Relaxed structures: P63mc InN(11-20) on Pmc21 AlInN2(010) [wurtzite (10-10)]

2 cells of InN(11-20) on 4 of AlInN2(010), with [1-100] along [10-1]; the film is strained by +3.8% and −3.1% in the plane and −0.3% along its normal. The learned potential PET-MAD placed the film on the substrate, for up to three pairs of terminations. DFT then relaxed up to 6 Å on each side of the interface, with the rest of the substrate held and the rest of the film rigid, and the same atoms of each slab alone.

The interface (32 Al, 84 In and 116 N atoms), relaxed in r2SCAN+rVV10:
232
Lattice="3.288 5.3682 0 -9.8641 5.3682 0 0 0 57.6" pbc="T T F"
N -3.288 3.134 6.836
N 0 3.134 6.836
N -6.576 8.502 6.836
N -3.288 8.502 6.836
In -6.578 5.17 6.995
In -3.29 5.17 6.995
In -0.002 5.17 6.995
In -6.578 10.538 6.995
Al -1.644 2.661 7.619
Al -8.22 8.029 7.619
Al -4.932 8.029 7.619
Al -1.644 8.029 7.619
N -8.222 6.151 7.858
N -4.934 6.151 7.858
N -1.646 6.151 7.858
N 1.642 6.151 7.858
N -4.933 3.475 9.384
N -1.645 3.475 9.384
N 1.643 3.475 9.384
N -4.933 8.843 9.384
Al -8.22 5.346 9.599
Al -4.932 5.346 9.599
Al -1.644 5.346 9.599
Al 1.644 5.346 9.599
N -0.001 0.509 10.415
N -6.577 5.878 10.415
N -3.289 5.878 10.415
N -0.001 5.878 10.415
In -3.289 2.694 10.479
In -0.001 2.694 10.479
In -6.577 8.062 10.479
In -3.289 8.062 10.479
In -6.576 5.364 12.509
In -3.288 5.364 12.509
In 0 5.364 12.509
In -6.576 10.732 12.509
N -3.288 3.183 12.589
N 0 3.183 12.589
N -6.576 8.551 12.589
N -3.288 8.551 12.589
Al -1.644 2.673 13.452
Al -8.22 8.041 13.452
Al -4.932 8.041 13.452
Al -1.644 8.041 13.452
N -8.22 6.165 13.605
N -4.932 6.164 13.605
N -1.644 6.164 13.605
N 1.644 6.164 13.605
N -4.932 3.48 15.149
N -1.644 3.48 15.149
N 1.644 3.48 15.149
N -4.932 8.849 15.149
Al -8.22 5.357 15.301
Al -4.932 5.357 15.301
Al -1.644 5.357 15.301
Al 1.644 5.357 15.301
N 0 0.499 16.165
In -3.288 2.68 16.244
In 0 2.68 16.244
N -6.576 5.867 16.165
N -3.288 5.867 16.165
N 0 5.867 16.165
In -6.576 8.048 16.244
In -3.288 8.048 16.244
In -6.576 5.364 18.271
In -3.288 5.364 18.271
In 0 5.364 18.271
In -6.576 10.732 18.271
N -3.288 3.183 18.351
N 0 3.183 18.351
N -6.576 8.551 18.351
N -3.288 8.551 18.351
Al -1.644 2.673 19.215
Al -8.22 8.041 19.215
Al -4.932 8.041 19.215
Al -1.644 8.041 19.215
N -8.22 6.165 19.367
N -4.932 6.164 19.367
N -1.644 6.164 19.367
N 1.644 6.164 19.367
N -4.932 3.48 20.911
N -1.644 3.48 20.911
N 1.644 3.48 20.911
N -4.932 8.849 20.911
Al -8.22 5.357 21.063
Al -4.932 5.357 21.063
Al -1.644 5.357 21.063
Al 1.644 5.357 21.063
N 0 0.499 21.927
N -6.576 5.867 21.927
N -3.288 5.867 21.927
N 0 5.867 21.927
In -3.288 2.68 22.006
In 0 2.68 22.006
In -6.576 8.048 22.006
In -3.288 8.048 22.006
In -3.288 5.361 24.021
In -0.03 5.361 24.046
In 3.265 5.36 24.045
N -3.339 3.183 24.081
N -0.046 3.173 24.098
In -6.543 5.378 24.051
N -6.57 8.546 24.111
N -3.3 8.572 24.114
Al -1.723 2.664 24.927
Al -8.23 8.02 24.901
Al -4.918 8.054 25.009
Al -1.673 8.063 25.006
N -8.225 6.152 25.104
N -4.874 6.179 25.153
N -1.673 6.174 25.161
N 1.609 6.161 25.162
N -1.8 3.459 26.613
N 1.57 3.472 26.562
N -4.921 3.507 26.687
N -4.93 8.869 26.724
Al -1.703 5.33 26.829
Al -8.163 5.384 26.838
Al 1.589 5.299 26.861
Al -4.906 5.383 26.864
In -0.097 2.591 27.483
N -6.507 6.013 27.595
N 0.011 0.426 27.665
In -6.688 8.176 27.724
N -0.077 5.623 27.76
In -3.256 2.453 27.852
N -3.24 5.95 27.938
In -3.28 8.221 27.919
N -2.985 5.35 29.341
N -1.341 2.438 29.626
In -0.892 4.601 29.629
N -7.807 7.723 29.64
In 0.293 0.977 29.781
N -6.518 4.023 29.799
In -6.282 6.168 29.792
In -4.406 3.644 29.953
N -5.004 7.079 31.34
In -2.484 1.563 31.403
In 1.982 3.603 31.369
N 0.217 4.851 31.422
In -2.943 6.426 31.351
N -6.247 10.412 31.446
In -4.478 9.186 31.491
N -1.196 7.698 31.613
In -0.982 4.155 33.135
N -2.938 5.107 33.087
In 0.365 0.955 33.219
N -1.484 2.054 33.227
N -6.553 4.566 33.152
In -6.014 6.666 33.213
N -7.877 7.758 33.163
In -4.576 3.668 33.258
In 1.989 3.615 34.943
N 0.077 4.635 34.941
In -2.943 6.299 34.943
In 0.611 6.732 34.941
N -4.855 7.319 34.941
N -1.308 7.74 34.943
In -4.321 9.416 34.941
N -6.24 10.424 34.943
In 0.345 0.931 36.707
N -1.567 1.951 36.706
In -4.587 3.615 36.707
In -1.033 4.048 36.705
N -6.499 4.635 36.706
N -2.952 5.056 36.707
In -5.965 6.732 36.705
N -7.884 7.74 36.707
In 1.989 3.615 38.471
N 0.077 4.635 38.47
In -2.943 6.299 38.471
In 0.611 6.732 38.469
N -4.855 7.319 38.47
N -1.308 7.74 38.471
In -4.321 9.416 38.469
N -6.24 10.424 38.471
In 0.345 0.931 40.236
N -1.567 1.951 40.234
In -4.587 3.615 40.236
In -1.033 4.048 40.233
N -6.499 4.635 40.234
N -2.952 5.056 40.236
In -5.965 6.732 40.233
N -7.884 7.74 40.236
In 1.989 3.615 42
N 0.077 4.635 41.999
In -2.943 6.299 42
In 0.611 6.732 41.998
N -4.855 7.319 41.999
N -1.308 7.74 42
In -4.321 9.416 41.998
N -6.24 10.424 42
In 0.345 0.931 43.764
N -1.567 1.951 43.763
In -4.587 3.615 43.764
In -1.033 4.048 43.762
N -6.499 4.635 43.763
N -2.952 5.056 43.764
In -5.965 6.732 43.762
N -7.884 7.74 43.764
In 1.989 3.615 45.528
N 0.077 4.635 45.527
In -2.943 6.299 45.528
In 0.611 6.732 45.526
N -4.855 7.319 45.527
N -1.308 7.74 45.528
In -4.321 9.416 45.526
N -6.24 10.424 45.528
In 0.344 0.942 47.262
N -1.576 1.947 47.298
In -4.588 3.626 47.262
In -1.049 4.047 47.257
N -6.508 4.631 47.298
N -2.958 5.07 47.302
In -5.981 6.731 47.257
N -7.89 7.754 47.302
N -1.299 7.728 49.042
N -6.231 10.412 49.042
In 1.987 3.643 49.094
N 0.066 4.631 49.052
In -2.945 6.327 49.094
In 0.605 6.711 49.095
N -4.866 7.315 49.052
In -4.327 9.395 49.095
In 0.352 1.153 50.58
In -4.58 3.837 50.58
In -1.263 3.943 50.578
In -6.195 6.627 50.578
N -1.551 1.901 50.826
N -6.483 4.585 50.826
N -2.948 5.099 50.838
N -7.88 7.783 50.838

The strained slab of P63mc InN(11-20) alone (52 In and 52 N atoms), relaxed in r2SCAN+rVV10:
104
Lattice="3.288 5.3682 0 -9.8641 5.3682 0 0 0 34.56" pbc="T T F"
N -1.611 1.85 6.684
N -6.543 4.534 6.684
N -3.007 5.039 6.68
N -7.939 7.723 6.68
In 0.293 1.08 6.91
In -4.639 3.764 6.91
In -1.304 3.896 6.911
In -6.236 6.58 6.911
In 1.934 3.579 8.425
In -2.998 6.263 8.425
In 0.554 6.656 8.417
In -4.378 9.34 8.417
N 0.017 4.574 8.462
N -4.915 7.259 8.462
N -1.353 7.666 8.47
N -6.285 10.35 8.47
In 0.291 0.881 10.242
N -1.63 1.885 10.222
In -4.641 3.566 10.242
In -1.101 3.985 10.243
N -6.562 4.569 10.222
N -3.011 5.008 10.221
In -6.033 6.669 10.243
N -7.943 7.692 10.221
In 1.934 3.554 11.986
N 0.022 4.574 11.985
In -2.998 6.238 11.986
In 0.556 6.671 11.984
N -4.91 7.258 11.985
N -1.363 7.679 11.986
In -4.376 9.355 11.984
N -6.295 10.363 11.986
N -1.622 1.89 13.749
In -1.088 3.987 13.749
N -6.554 4.574 13.749
In -6.02 6.671 13.749
In 0.29 0.87 13.751
In -4.642 3.554 13.751
N -3.007 4.995 13.751
N -7.939 7.679 13.751
In 1.934 3.554 15.515
N 0.022 4.574 15.514
In -2.998 6.238 15.515
In 0.556 6.671 15.513
N -4.91 7.258 15.514
N -1.363 7.679 15.515
In -4.376 9.355 15.513
N -6.295 10.363 15.515
In 0.29 0.87 17.279
N -1.622 1.89 17.278
In -4.642 3.554 17.279
In -1.088 3.987 17.277
N -6.554 4.574 17.278
N -3.007 4.995 17.279
In -6.02 6.671 17.277
N -7.939 7.679 17.279
In 1.934 3.554 19.044
N 0.022 4.574 19.042
In -2.998 6.238 19.044
In 0.556 6.671 19.041
N -4.91 7.258 19.042
N -1.363 7.679 19.044
In -4.376 9.355 19.041
N -6.295 10.363 19.044
In 0.29 0.87 20.808
N -1.622 1.89 20.807
In -4.642 3.554 20.808
In -1.088 3.987 20.806
N -6.554 4.574 20.807
N -3.007 4.995 20.808
In -6.02 6.671 20.806
N -7.939 7.679 20.808
In 1.934 3.554 22.572
N 0.022 4.574 22.571
In -2.998 6.238 22.572
In 0.556 6.671 22.57
N -4.91 7.258 22.571
N -1.363 7.679 22.572
In -4.376 9.355 22.57
N -6.295 10.363 22.572
In 0.289 0.881 24.306
N -1.631 1.886 24.341
In -4.643 3.565 24.306
In -1.104 3.986 24.301
N -6.563 4.57 24.341
N -3.013 5.01 24.345
In -6.036 6.67 24.301
N -7.945 7.693 24.345
In 1.932 3.582 26.138
N 0.011 4.57 26.096
In -3 6.266 26.138
In 0.55 6.65 26.139
N -4.921 7.254 26.096
N -1.354 7.668 26.086
In -4.382 9.334 26.139
N -6.286 10.352 26.086
In 0.297 1.092 27.623
In -4.635 3.776 27.623
In -1.318 3.882 27.622
In -6.25 6.566 27.622
N -1.606 1.84 27.87
N -6.538 4.524 27.87
N -3.002 5.038 27.881
N -7.935 7.722 27.881
